Relaxed structures from a DFT study of these cases:
- dicarbonyl(cyclopentadienyl)(ethyl)ruthenium adsorbed on β-Si3N4(0001) with 6.0 OH and 6.0 NH per nm²
- the reaction O-H* + RuCpEt(CO)2 → O-Ru(C5H5)(CO)2* + C2H6 (RuCpEt(CO)2 = dicarbonyl(cyclopentadienyl)(ethyl)ruthenium) on β-Si3N4(0001) with 6.0 OH and 6.0 NH per nm²
- the reaction O-H* + RuCpEt(CO)2 → O-RuEt(CO)2* + CpH (RuCpEt(CO)2 = dicarbonyl(cyclopentadienyl)(ethyl)ruthenium) on β-Si3N4(0001) with 6.0 OH and 6.0 NH per nm²
- the reaction RuCpEt(CO)2 → Ru(C5H5)Et(CO)* + CO (RuCpEt(CO)2 = dicarbonyl(cyclopentadienyl)(ethyl)ruthenium) on β-Si3N4(0001) with 6.0 OH and 6.0 NH per nm²

They can include metastable forms and reference structures, such as a clean host or a free molecule. Learned potentials proposed many of the starting structures, and made any amorphous part.

A slab (C9H46N60O11RuSi45), relaxed in r2SCAN+rVV10 with the first 60 atoms held:
172
Lattice="13.1581 0 0 -6.5791 11.3953 0 0 0 30" pbc="T T F"
H 10.907 0.976 6
H 6.859 1.361 6
H 1.971 1.461 6
H 4.328 4.775 6
H 0.28 5.159 6
H 8.55 5.26 6
H -2.251 8.573 6
H 6.859 8.958 6
H 1.971 9.058 6
H 4.546 1.866 6.36
H -0.657 2.727 6.36
H 9.268 3.005 6.359
H -2.033 5.664 6.36
H 5.922 6.525 6.36
H 2.69 6.803 6.359
H 4.546 9.463 6.36
H -0.657 10.323 6.36
H -3.89 10.602 6.359
N 8.772 0 7.197
Si 10.487 0.212 7.197
Si 7.731 1.378 7.197
Si 1.52 2.207 7.197
N -0.203 2.392 7.197
N 4.609 2.426 7.197
N 8.752 2.779 7.197
N 2.193 3.798 7.197
Si 3.908 4.011 7.197
Si 1.152 5.177 7.197
Si 8.099 6.006 7.197
N -1.97 6.225 7.197
N 6.376 6.19 7.197
N 2.173 6.577 7.197
N -4.386 7.597 7.197
Si -2.672 7.809 7.197
Si 7.731 8.975 7.197
Si 1.52 9.804 7.197
N -0.203 9.989 7.197
N 4.609 10.023 7.197
N -4.406 10.375 7.197
N 4.386 0 8.649
N 10.985 1.02 8.649
N 1.97 1.372 8.649
N 6.782 1.406 8.649
Si 5.059 1.591 8.649
Si -1.152 2.42 8.649
Si 9.251 3.586 8.649
N -2.193 3.798 8.649
N 4.406 4.818 8.649
N 0.203 5.205 8.649
N 8.549 5.171 8.649
Si -1.52 5.39 8.649
Si 5.427 6.218 8.649
Si 2.672 7.384 8.649
N 4.386 7.597 8.649
N -2.173 8.617 8.649
N 1.97 8.969 8.649
N 6.782 9.003 8.649
Si 5.059 9.188 8.649
Si -1.152 10.017 8.649
Si -3.908 11.183 8.649
N 8.769 -0.001 10.113
Si 10.489 0.2 10.098
Si 7.738 1.39 10.098
Si 1.505 2.21 10.096
N -0.221 2.393 10.099
N 4.614 2.409 10.1
N 8.763 2.791 10.099
N 2.193 3.8 10.118
Si 3.913 3.997 10.099
Si 1.162 5.191 10.099
Si 8.084 6.008 10.098
N -1.967 6.205 10.099
N 6.359 6.198 10.1
N 2.189 6.59 10.1
N -4.385 7.597 10.123
Si -2.664 7.794 10.098
Si 7.741 8.989 10.098
Si 1.503 9.806 10.097
N -0.223 9.993 10.102
N 4.615 10.007 10.103
N -4.392 10.388 10.101
N 1.955 1.383 11.543
N 6.798 1.431 11.55
N 4.419 4.794 11.55
N 0.221 5.232 11.549
N 8.523 5.173 11.55
N 1.939 8.973 11.549
N 10.983 0.996 11.55
Si 5.077 1.589 11.567
Si -1.162 2.396 11.566
Si 9.247 3.602 11.56
Si -1.498 5.375 11.558
Si 5.413 6.205 11.561
Si 2.665 7.404 11.565
N -2.161 8.588 11.552
N 6.803 9.025 11.551
Si 5.082 9.19 11.568
Si -1.166 10.004 11.566
Si -3.914 11.206 11.564
N 4.385 0 11.662
N 10.966 3.792 11.655
N 4.387 7.602 11.667
N -0.153 2.403 12.945
Si 10.467 0.226 13.019
Si 7.732 1.363 13.014
Si 1.539 2.229 13.006
N 4.571 2.444 12.974
N 8.76 2.738 12.969
Si 3.895 4.02 13.019
Si 1.149 5.158 13.02
Si 8.116 6.013 13.014
N -2.02 6.225 12.962
N 6.413 6.22 12.967
N 2.18 6.534 12.97
Si -2.682 7.806 13.011
Si 7.737 8.954 13.015
Si 1.531 9.818 13.014
N -0.175 10.016 12.978
N 4.581 10.05 12.982
N -4.401 10.332 12.973
N 8.768 0 13.119
N 2.199 3.808 13.144
N -4.381 7.594 13.156
H 4.121 1.822 13.647
H 9.527 2.655 13.637
H -2.483 5.601 13.622
H 2.953 6.434 13.627
H 6.11 6.943 13.619
H 4.101 9.429 13.635
H -3.635 10.26 13.643
H -0.483 10.728 13.643
H -0.539 2.949 13.709
H 1.876 0.461 14.232
H 5.276 5.205 14.226
H -0.562 5.767 14.23
H 1.882 8.034 14.226
H -1.302 9.006 14.215
H 6.025 9.547 14.241
O 10.854 1.097 14.343
O 6.781 1.316 14.334
O 2.072 1.409 14.309
H 6.028 1.925 14.294
H 8.442 4.238 14.253
O 4.36 4.894 14.319
O 0.175 5.142 14.328
O 8.629 5.189 14.329
O -2.198 8.641 14.325
O 6.739 8.891 14.309
O 2.062 8.986 14.315
H 11.758 1.046 14.669
O 4.33 0.005 15.568
O -0.05 0.143 16.017
C -3.058 10.968 16.272
H -3.161 7.655 16.361
C -5.715 11.061 16.545
H 7.334 7.761 16.568
C -3.715 8.006 17.218
C 8.037 8.061 17.328
Ru -4.319 10.206 17.384
H 2.25 1.434 18.115
C -3.152 8.542 18.423
H 4.635 0.789 18.555
C 7.715 8.634 18.603
C 2.479 0.526 18.673
H -2.101 8.623 18.652
H 6.723 8.801 18.993
C 3.856 0.636 19.304
C -4.226 8.91 19.274
H 1.704 0.409 19.434
H -2.452 11.14 19.874
H 3.899 1.486 19.995
H -4.133 9.364 20.249

A slab (C9H46N60O11RuSi45), relaxed in r2SCAN+rVV10 with the first 60 atoms held:
172
Lattice="13.1581 0 0 -6.5791 11.3953 0 0 0 30" pbc="T T F"
H 10.907 0.976 6
H 6.859 1.361 6
H 1.971 1.461 6
H 4.328 4.775 6
H 0.28 5.159 6
H 8.55 5.26 6
H -2.251 8.573 6
H 6.859 8.958 6
H 1.971 9.058 6
H 4.546 1.866 6.36
H -0.657 2.727 6.36
H 9.268 3.005 6.359
H -2.033 5.664 6.36
H 5.922 6.525 6.36
H 2.69 6.803 6.359
H 4.546 9.463 6.36
H -0.657 10.323 6.36
H -3.89 10.602 6.359
N 8.772 0 7.197
Si 10.487 0.212 7.197
Si 7.731 1.378 7.197
Si 1.52 2.207 7.197
N -0.203 2.392 7.197
N 4.609 2.426 7.197
N 8.752 2.779 7.197
N 2.193 3.798 7.197
Si 3.908 4.011 7.197
Si 1.152 5.177 7.197
Si 8.099 6.006 7.197
N -1.97 6.225 7.197
N 6.376 6.19 7.197
N 2.173 6.577 7.197
N -4.386 7.597 7.197
Si -2.672 7.809 7.197
Si 7.731 8.975 7.197
Si 1.52 9.804 7.197
N -0.203 9.989 7.197
N 4.609 10.023 7.197
N -4.406 10.375 7.197
N 4.386 0 8.649
N 10.985 1.02 8.649
N 1.97 1.372 8.649
N 6.782 1.406 8.649
Si 5.059 1.591 8.649
Si -1.152 2.42 8.649
Si 9.251 3.586 8.649
N -2.193 3.798 8.649
N 4.406 4.818 8.649
N 0.203 5.205 8.649
N 8.549 5.171 8.649
Si -1.52 5.39 8.649
Si 5.427 6.218 8.649
Si 2.672 7.384 8.649
N 4.386 7.597 8.649
N -2.173 8.617 8.649
N 1.97 8.969 8.649
N 6.782 9.003 8.649
Si 5.059 9.188 8.649
Si -1.152 10.017 8.649
Si -3.908 11.183 8.649
N 8.773 0.001 10.122
Si 10.493 0.199 10.099
Si 7.741 1.392 10.097
Si 1.503 2.209 10.099
N -0.223 2.397 10.102
N 4.613 2.408 10.101
N 8.765 2.793 10.102
N 2.192 3.798 10.118
Si 3.912 3.996 10.098
Si 1.159 5.188 10.1
Si 8.085 6.009 10.097
N -1.964 6.207 10.102
N 6.359 6.195 10.098
N 2.185 6.589 10.099
N -4.386 7.598 10.116
Si -2.665 7.794 10.098
Si 7.741 8.988 10.097
Si 1.505 9.807 10.097
N -0.221 9.994 10.1
N 4.612 10.006 10.098
N -4.393 10.39 10.101
N 6.801 1.425 11.549
N 4.418 4.789 11.55
N 8.522 5.179 11.548
N -2.162 8.589 11.55
N 1.943 8.972 11.548
N 6.799 9.028 11.546
N 10.998 0.993 11.552
N 1.939 1.378 11.552
Si 5.08 1.586 11.564
Si -1.166 2.409 11.568
Si 9.242 3.608 11.568
N 0.221 5.227 11.554
Si -1.501 5.386 11.57
Si 5.415 6.2 11.561
Si 2.667 7.402 11.56
Si 5.079 9.178 11.556
Si -1.166 9.999 11.563
Si -3.916 11.204 11.565
N 4.386 -0.001 11.664
N 10.963 3.799 11.66
N 4.387 7.593 11.654
Si 10.476 0.212 13.013
Si 7.735 1.359 13.013
Si 1.531 2.222 13.019
N -0.173 2.424 12.978
N 4.573 2.441 12.974
N 8.75 2.735 12.969
Si 3.894 4.018 13.018
Si 1.157 5.162 13.019
Si 8.113 6.025 13.01
N -2.011 6.241 12.974
N 6.41 6.219 12.965
N 2.185 6.535 12.967
Si -2.688 7.815 13.018
Si 7.73 8.961 13.014
Si 1.535 9.81 13.013
N -0.167 10.013 12.968
N 4.56 10.027 12.96
N -4.402 10.336 12.972
N 2.197 3.799 13.137
N -4.387 7.605 13.133
N 2.195 11.392 13.153
H 4.093 1.821 13.628
H 2.954 6.446 13.632
H 6.099 6.92 13.636
H 4.096 9.405 13.622
H -3.63 10.237 13.631
H -0.472 10.726 13.63
H 9.495 2.701 13.665
H -0.489 3.123 13.652
H -2.44 5.616 13.658
H 1.872 0.44 14.239
H 11.842 1.406 14.247
H 6.012 1.938 14.226
H 6.014 9.557 14.23
O 10.949 1.036 14.335
O 6.742 1.301 14.313
O 2.06 1.389 14.32
O 4.348 4.882 14.326
O 0.214 5.117 14.342
H 5.272 5.172 14.277
O 8.636 5.237 14.331
H -0.539 5.724 14.321
H 1.866 8.04 14.264
O -2.237 8.69 14.32
O 6.746 8.924 14.316
H -1.316 8.989 14.254
O 2.058 8.989 14.325
H 8.396 4.302 14.37
O 10.928 3.798 15.444
H 8.825 0.247 15.755
H 7.069 3.229 16.057
C 10.218 3.382 16.263
H 7.755 4.756 16.615
C 8.876 0.491 16.803
C 7.444 3.764 16.936
H 11.063 0.33 17.251
H 6.754 0.883 17.318
C 10.062 0.523 17.605
C 7.78 0.804 17.641
Ru 9.17 2.632 17.575
H 5.494 4.421 17.604
C 6.362 3.879 17.997
H 6.003 2.908 18.343
C 9.543 4.054 18.699
C 9.69 0.865 18.925
H 6.716 4.425 18.874
C 8.268 1.052 18.951
O 9.775 4.931 19.408
H 10.357 0.971 19.766
H 7.677 1.305 19.816

A slab (C9H46N60O11RuSi45), relaxed in r2SCAN+rVV10 with the first 60 atoms held:
172
Lattice="13.1581 0 0 -6.5791 11.3953 0 0 0 30" pbc="T T F"
H 10.907 0.976 6
H 6.859 1.361 6
H 1.971 1.461 6
H 4.328 4.775 6
H 0.28 5.159 6
H 8.55 5.26 6
H -2.251 8.573 6
H 6.859 8.958 6
H 1.971 9.058 6
H 4.546 1.866 6.36
H -0.657 2.727 6.36
H 9.268 3.005 6.359
H -2.033 5.664 6.36
H 5.922 6.525 6.36
H 2.69 6.803 6.359
H 4.546 9.463 6.36
H -0.657 10.323 6.36
H -3.89 10.602 6.359
N 8.772 0 7.197
Si 10.487 0.212 7.197
Si 7.731 1.378 7.197
Si 1.52 2.207 7.197
N -0.203 2.392 7.197
N 4.609 2.426 7.197
N 8.752 2.779 7.197
N 2.193 3.798 7.197
Si 3.908 4.011 7.197
Si 1.152 5.177 7.197
Si 8.099 6.006 7.197
N -1.97 6.225 7.197
N 6.376 6.19 7.197
N 2.173 6.577 7.197
N -4.386 7.597 7.197
Si -2.672 7.809 7.197
Si 7.731 8.975 7.197
Si 1.52 9.804 7.197
N -0.203 9.989 7.197
N 4.609 10.023 7.197
N -4.406 10.375 7.197
N 4.386 0 8.649
N 10.985 1.02 8.649
N 1.97 1.372 8.649
N 6.782 1.406 8.649
Si 5.059 1.591 8.649
Si -1.152 2.42 8.649
Si 9.251 3.586 8.649
N -2.193 3.798 8.649
N 4.406 4.818 8.649
N 0.203 5.205 8.649
N 8.549 5.171 8.649
Si -1.52 5.39 8.649
Si 5.427 6.218 8.649
Si 2.672 7.384 8.649
N 4.386 7.597 8.649
N -2.173 8.617 8.649
N 1.97 8.969 8.649
N 6.782 9.003 8.649
Si 5.059 9.188 8.649
Si -1.152 10.017 8.649
Si -3.908 11.183 8.649
N 8.771 0.001 10.122
Si 10.492 0.199 10.098
Si 7.739 1.392 10.099
Si 1.507 2.209 10.099
N -0.219 2.396 10.1
N 4.614 2.409 10.1
N 8.767 2.791 10.1
N 2.194 3.798 10.116
Si 3.914 3.997 10.097
Si 1.16 5.187 10.099
Si 8.083 6.008 10.099
N -1.965 6.207 10.099
N 6.358 6.197 10.099
N 2.184 6.59 10.101
N -4.387 7.596 10.122
Si -2.666 7.795 10.098
Si 7.74 8.988 10.098
Si 1.503 9.807 10.098
N -0.222 9.996 10.1
N 4.611 10.005 10.099
N -4.395 10.389 10.1
N 10.997 0.994 11.55
N 4.418 4.794 11.547
N 8.519 5.172 11.549
N -2.169 8.596 11.544
N 6.796 9.019 11.547
N 1.946 1.378 11.551
N 6.799 1.432 11.551
Si 5.077 1.588 11.565
Si -1.16 2.405 11.565
Si 9.25 3.606 11.561
N 0.22 5.22 11.551
Si -1.5 5.389 11.566
Si 5.414 6.205 11.561
Si 2.659 7.402 11.566
N 1.941 8.974 11.55
Si 5.076 9.181 11.56
Si -1.17 10.004 11.562
Si -3.918 11.2 11.567
N 4.384 0.002 11.664
N -2.188 3.798 11.663
N 4.38 7.596 11.665
Si 10.47 0.222 13.015
Si 7.732 1.363 13.017
Si 1.541 2.215 13.02
N -0.165 2.409 12.976
N 4.571 2.447 12.972
N 8.768 2.733 12.97
Si 3.89 4.023 13.013
Si 1.145 5.156 13.021
Si 8.118 6.014 13.019
N 6.411 6.225 12.968
N -2.013 6.255 12.952
N 2.166 6.537 12.977
Si -2.689 7.824 13.015
Si 7.727 8.957 13.016
Si 1.534 9.818 13.015
N -0.167 10.024 12.966
N 4.562 10.038 12.968
N -4.415 10.33 12.962
N 8.772 0.003 13.147
N 2.195 3.8 13.128
N 8.768 7.597 13.162
H 4.103 1.828 13.635
H 9.547 2.626 13.621
H -0.468 3.124 13.638
H 2.94 6.437 13.634
H 6.114 6.959 13.612
H 4.082 9.417 13.62
H -0.478 10.731 13.632
H -2.374 5.647 13.684
H -3.687 10.291 13.674
H 11.846 1.404 14.239
H 6.018 1.967 14.235
H 8.465 4.193 14.157
H 5.266 5.228 14.201
H 1.871 8.037 14.237
H -1.296 9.002 14.216
H 5.991 9.559 14.188
O 10.931 1.087 14.32
O 6.755 1.339 14.324
O 2.087 1.433 14.343
O 4.356 4.9 14.31
O 0.202 5.062 14.346
O 8.603 5.146 14.311
O -2.215 8.702 14.302
O 6.716 8.918 14.302
O 2.059 8.987 14.319
H 1.857 0.499 14.421
H -0.466 5.745 14.481
O -2.075 6.237 16.066
O -4.105 10.153 16.114
H 6.077 7.589 16.421
H 7.309 5.205 16.49
C -2.932 6.769 16.633
C -4.152 9.136 16.659
C 7.243 5.91 17.303
C 6.593 7.162 17.267
Ru -4.324 7.535 17.562
C 6.781 7.796 18.54
H -2.144 8.887 18.487
C 7.841 5.755 18.598
H 6.393 8.759 18.833
H 8.395 4.897 18.943
C -2.882 8.259 18.988
H -1.584 6.518 19.095
C 7.536 6.916 19.354
H -3.448 8.907 19.662
C -2.183 7.15 19.754
H -2.886 6.495 20.275
H 7.86 7.115 20.363
H -1.506 7.564 20.511

A slab (C9H46N60O11RuSi45), relaxed in r2SCAN+rVV10 with the first 60 atoms held:
172
Lattice="13.1581 0 0 -6.5791 11.3953 0 0 0 30" pbc="T T F"
H 10.907 0.976 6
H 6.859 1.361 6
H 1.971 1.461 6
H 4.328 4.775 6
H 0.28 5.159 6
H 8.55 5.26 6
H -2.251 8.573 6
H 6.859 8.958 6
H 1.971 9.058 6
H 4.546 1.866 6.36
H -0.657 2.727 6.36
H 9.268 3.005 6.359
H -2.033 5.664 6.36
H 5.922 6.525 6.36
H 2.69 6.803 6.359
H 4.546 9.463 6.36
H -0.657 10.323 6.36
H -3.89 10.602 6.359
N 8.772 0 7.197
Si 10.487 0.212 7.197
Si 7.731 1.378 7.197
Si 1.52 2.207 7.197
N -0.203 2.392 7.197
N 4.609 2.426 7.197
N 8.752 2.779 7.197
N 2.193 3.798 7.197
Si 3.908 4.011 7.197
Si 1.152 5.177 7.197
Si 8.099 6.006 7.197
N -1.97 6.225 7.197
N 6.376 6.19 7.197
N 2.173 6.577 7.197
N -4.386 7.597 7.197
Si -2.672 7.809 7.197
Si 7.731 8.975 7.197
Si 1.52 9.804 7.197
N -0.203 9.989 7.197
N 4.609 10.023 7.197
N -4.406 10.375 7.197
N 4.386 0 8.649
N 10.985 1.02 8.649
N 1.97 1.372 8.649
N 6.782 1.406 8.649
Si 5.059 1.591 8.649
Si -1.152 2.42 8.649
Si 9.251 3.586 8.649
N -2.193 3.798 8.649
N 4.406 4.818 8.649
N 0.203 5.205 8.649
N 8.549 5.171 8.649
Si -1.52 5.39 8.649
Si 5.427 6.218 8.649
Si 2.672 7.384 8.649
N 4.386 7.597 8.649
N -2.173 8.617 8.649
N 1.97 8.969 8.649
N 6.782 9.003 8.649
Si 5.059 9.188 8.649
Si -1.152 10.017 8.649
Si -3.908 11.183 8.649
N 8.769 -0.001 10.114
Si 10.489 0.199 10.099
Si 7.738 1.39 10.098
Si 1.505 2.211 10.096
N -0.221 2.392 10.099
N 4.615 2.409 10.1
N 8.763 2.791 10.099
N 2.193 3.8 10.118
Si 3.914 3.997 10.099
Si 1.162 5.19 10.098
Si 8.084 6.008 10.098
N -1.967 6.205 10.099
N 6.358 6.198 10.1
N 2.189 6.59 10.1
N -4.385 7.597 10.124
Si -2.664 7.794 10.098
Si 7.741 8.989 10.098
Si 1.503 9.806 10.098
N -0.223 9.993 10.102
N 4.615 10.007 10.103
N -4.392 10.388 10.101
N 1.955 1.383 11.543
N 4.418 4.794 11.549
N 0.221 5.231 11.548
N 8.522 5.173 11.549
N 1.94 8.973 11.55
N 10.984 0.995 11.552
N 6.798 1.43 11.55
Si 5.078 1.589 11.567
Si -1.162 2.396 11.566
Si 9.247 3.602 11.56
Si -1.498 5.375 11.557
Si 5.413 6.205 11.561
Si 2.664 7.404 11.564
N -2.161 8.588 11.552
N 6.803 9.025 11.552
Si 5.081 9.189 11.568
Si -1.166 10.004 11.567
Si -3.913 11.206 11.563
N 4.386 0 11.661
N 10.966 3.791 11.655
N 4.387 7.602 11.667
N -0.153 2.404 12.945
Si 10.468 0.225 13.02
Si 7.732 1.362 13.015
Si 1.539 2.228 13.006
N 4.573 2.445 12.974
N 8.76 2.737 12.969
Si 3.895 4.02 13.018
Si 1.148 5.157 13.019
Si 8.115 6.013 13.013
N -2.019 6.225 12.96
N 6.413 6.22 12.967
N 2.178 6.535 12.97
Si -2.68 7.805 13.012
Si 7.738 8.956 13.017
Si 1.53 9.818 13.014
N -0.175 10.016 12.978
N 4.58 10.048 12.983
N -4.398 10.331 12.97
N 8.769 0 13.12
N 2.199 3.807 13.142
N -4.381 7.594 13.157
H 4.124 1.822 13.647
H 9.526 2.655 13.637
H -2.477 5.601 13.623
H 2.952 6.435 13.627
H 6.109 6.94 13.622
H 4.094 9.426 13.631
H -3.634 10.262 13.642
H -0.486 10.723 13.646
H -0.537 2.955 13.707
H 1.875 0.462 14.236
H 5.275 5.202 14.231
H -0.557 5.768 14.238
H 1.88 8.034 14.227
H -1.306 8.997 14.233
H 6.018 9.548 14.225
O 10.855 1.093 14.347
O 6.782 1.316 14.335
O 2.07 1.409 14.308
H 6.029 1.924 14.295
H 8.442 4.24 14.256
O 4.358 4.894 14.319
O 0.176 5.139 14.328
O 8.63 5.19 14.328
O -2.202 8.632 14.332
O 6.741 8.903 14.313
O 2.062 8.985 14.315
H 11.763 1.064 14.665
O -2.267 11.37 15.512
H -3.976 7.541 15.948
O -0.041 0.3 16.132
C -3.076 10.937 16.217
C -5.709 11.163 16.608
C -4.197 7.928 16.93
H 6.75 8.095 16.902
Ru -4.332 10.187 17.341
C 7.676 8.215 17.441
H -2.171 8.157 17.86
C -3.241 8.263 17.943
H 4.759 0.786 18.304
H 2.332 1.346 18.288
C 2.66 0.4 18.72
C 7.821 8.726 18.77
C 4.117 0.496 19.138
C -3.949 8.736 19.076
H 7.021 9.021 19.431
H -2.075 10.947 19.527
H 2.016 0.194 19.578
H 4.247 1.249 19.924
H -3.508 9.082 19.997

A slab (C9H46N60O11RuSi45), relaxed in r2SCAN+rVV10 with the first 60 atoms held:
172
Lattice="13.1581 0 0 -6.5791 11.3953 0 0 0 30" pbc="T T F"
H 10.907 0.976 6
H 6.859 1.361 6
H 1.971 1.461 6
H 4.328 4.775 6
H 0.28 5.159 6
H 8.55 5.26 6
H -2.251 8.573 6
H 6.859 8.958 6
H 1.971 9.058 6
H 4.546 1.866 6.36
H -0.657 2.727 6.36
H 9.268 3.005 6.359
H -2.033 5.664 6.36
H 5.922 6.525 6.36
H 2.69 6.803 6.359
H 4.546 9.463 6.36
H -0.657 10.323 6.36
H -3.89 10.602 6.359
N 8.772 0 7.197
Si 10.487 0.212 7.197
Si 7.731 1.378 7.197
Si 1.52 2.207 7.197
N -0.203 2.392 7.197
N 4.609 2.426 7.197
N 8.752 2.779 7.197
N 2.193 3.798 7.197
Si 3.908 4.011 7.197
Si 1.152 5.177 7.197
Si 8.099 6.006 7.197
N -1.97 6.225 7.197
N 6.376 6.19 7.197
N 2.173 6.577 7.197
N -4.386 7.597 7.197
Si -2.672 7.809 7.197
Si 7.731 8.975 7.197
Si 1.52 9.804 7.197
N -0.203 9.989 7.197
N 4.609 10.023 7.197
N -4.406 10.375 7.197
N 4.386 0 8.649
N 10.985 1.02 8.649
N 1.97 1.372 8.649
N 6.782 1.406 8.649
Si 5.059 1.591 8.649
Si -1.152 2.42 8.649
Si 9.251 3.586 8.649
N -2.193 3.798 8.649
N 4.406 4.818 8.649
N 0.203 5.205 8.649
N 8.549 5.171 8.649
Si -1.52 5.39 8.649
Si 5.427 6.218 8.649
Si 2.672 7.384 8.649
N 4.386 7.597 8.649
N -2.173 8.617 8.649
N 1.97 8.969 8.649
N 6.782 9.003 8.649
Si 5.059 9.188 8.649
Si -1.152 10.017 8.649
Si -3.908 11.183 8.649
N 8.771 0 10.121
Si 10.492 0.197 10.098
Si 7.739 1.391 10.097
Si 1.506 2.208 10.1
N -0.219 2.396 10.098
N 4.613 2.408 10.101
N 8.765 2.79 10.096
N 2.194 3.799 10.12
Si 3.914 3.996 10.099
Si 1.162 5.19 10.098
Si 8.082 6.009 10.098
N -1.966 6.208 10.097
N 6.356 6.196 10.1
N 2.188 6.591 10.101
N -4.386 7.597 10.12
Si -2.666 7.797 10.1
Si 7.74 8.989 10.099
Si 1.502 9.806 10.099
N -0.223 9.992 10.102
N 4.614 10.005 10.101
N -4.394 10.39 10.102
N 10.996 0.992 11.549
N 6.801 1.433 11.55
N 0.222 5.232 11.548
N 8.515 5.171 11.548
N 1.94 1.377 11.556
Si 5.077 1.582 11.563
Si -1.168 2.405 11.556
Si 9.248 3.608 11.554
N -2.192 3.799 11.645
N 4.419 4.788 11.553
Si -1.499 5.384 11.557
Si 5.412 6.203 11.564
Si 2.665 7.407 11.564
N -2.162 8.585 11.556
N 1.94 8.976 11.552
N 6.803 9.026 11.553
Si 5.083 9.185 11.564
Si -1.166 9.998 11.569
Si -3.915 11.201 11.569
N 4.386 7.598 11.662
N -2.193 11.392 11.655
Si 10.473 0.22 13.017
Si 7.741 1.368 13.01
Si 1.523 2.223 13.019
N -0.179 2.432 12.963
N 4.56 2.431 12.974
N 8.782 2.731 12.959
Si 3.889 4.012 13.019
Si 1.153 5.162 13.015
Si 8.11 6.012 13.017
N -2.022 6.226 12.962
N 6.405 6.222 12.972
N 2.184 6.533 12.97
Si -2.688 7.805 13.022
Si 7.738 8.958 13.021
Si 1.534 9.817 13.021
N -0.169 10.019 12.975
N 4.569 10.04 12.97
N -4.395 10.33 12.974
N 2.19 3.802 13.141
N 8.77 7.59 13.146
N 8.774 0.003 13.152
H 4.1 1.803 13.635
H 9.56 2.629 13.611
H -0.485 3.146 13.623
H -2.481 5.603 13.625
H 2.957 6.437 13.629
H 6.108 6.947 13.626
H 4.102 9.418 13.631
H -3.643 10.281 13.662
H -0.5 10.704 13.655
H 11.847 1.404 14.242
H 5.998 1.965 14.177
H 8.464 4.209 14.194
H 5.268 5.207 14.222
H -0.557 5.765 14.245
H 1.882 8.031 14.236
H 1.881 0.473 14.319
O 10.932 1.09 14.321
O 2.012 1.43 14.35
O 6.77 1.388 14.316
O 4.36 4.874 14.324
O 0.172 5.128 14.319
O 8.623 5.162 14.313
O -2.224 8.627 14.345
O 6.752 8.914 14.322
H -1.323 8.978 14.282
O 2.076 8.979 14.313
H 6.029 9.558 14.251
O -2.306 11.38 15.212
C 4.802 0.16 16.229
H 1.175 11.145 16.21
H 0.126 9.74 16.315
H 6.734 2.979 16.529
C 0.621 10.513 16.908
H 2.296 9.248 17.399
C 6.546 2.559 17.504
Ru 5.732 0.435 17.779
H 4.421 3.142 17.915
C 1.545 9.857 17.916
H 8.484 1.585 17.995
C 5.322 2.649 18.244
C 7.477 1.837 18.289
C -1.629 10.335 18.543
H 2.082 10.587 18.525
H 1.003 9.199 18.598
O -2.114 9.413 19.033
C 6.842 1.454 19.499
C 5.504 1.968 19.469
H 4.765 1.852 20.246
H 7.294 0.903 20.309
